Crystal record: Mn3Fe2 (P4/mmm)

Mn3Fe2 was derived from Mn3Ni2 (P4/mmm; itself a constructed crystal) by replacing Ni by Fe.

How was it computed?
Our DFT code relaxed the cell in PBEsol, with our DFT code's soft PAW datasets, plane waves to 420 eV, Gaussian smearing of 0.1 eV. That geometry also served for LDA (VASP). A copy was also relaxed with the machine-learned potential PET-OMat-S.

Computing times, on virtual CPUs of a shared AMD EPYC server
Method | k-points | One run
PBEsol (our DFT code) | 11×11×2 | 67 s on 1 CPU
LDA (VASP) | 11×11×2 | not given
OFR2 (VASP) | 11×11×2 | not given
r2SCAN (our DFT code) | 11×11×2 | 78 s on 1 CPU
PET-OMat-S | n/a | under 1 s on 1 CPU
One run is the wall time to compute the 10-atom cell from scratch, at fixed geometry with those k-points, plus any analysis of its bands, orbitals and charges, which differs between methods.

The formation energy's elemental references include antiferromagnetic fcc Mn. Bulk Mn3Fe2 was computed with parallel spins. At its relaxed geometry under PBEsol, one antiparallel start ends within 15 meV per magnetic atom, so the true order is left open.

Where are the atoms?
Tetragonal, P4/mmm (No. 123), with a = 2.776 Å, c = 13.848 Å
Mn 1a (0, 0, 0), 1d (1/2, 1/2, 1/2), 2g (0, 0, 0.1998), 2g (0, 0, 0.3997)
Fe 2h (1/2, 1/2, 0.1001), 2h (1/2, 1/2, 0.2984)

What does the calculation predict?
Method | Formation energy (eV/atom) | Spin moment per atom (μB) | Volume per atom (Å³) | Bulk modulus (GPa)
PBEsol | 0.080 | 1.36 | 10.67 | 241
PET-OMat-S | 0.068 | n/a | 11.18 | 190
LDA | n/a | 1.33 | n/a | n/a

It has no band gap in PBEsol, and the states at the Fermi level are mainly Mn d and Fe d. The force field MEAM disagrees on the volume per atom, giving 12.10 Å³. The hybrid HSE06 in our DFT code has no result, as its electronic state failed the program's own checks.

What is known of its stability?
At 0 K, PBEsol finds no imaginary vibration at the zone centre, though r2SCAN in our DFT code finds almost no stiffness against one strain. In PBEsol it is unstable against its elements.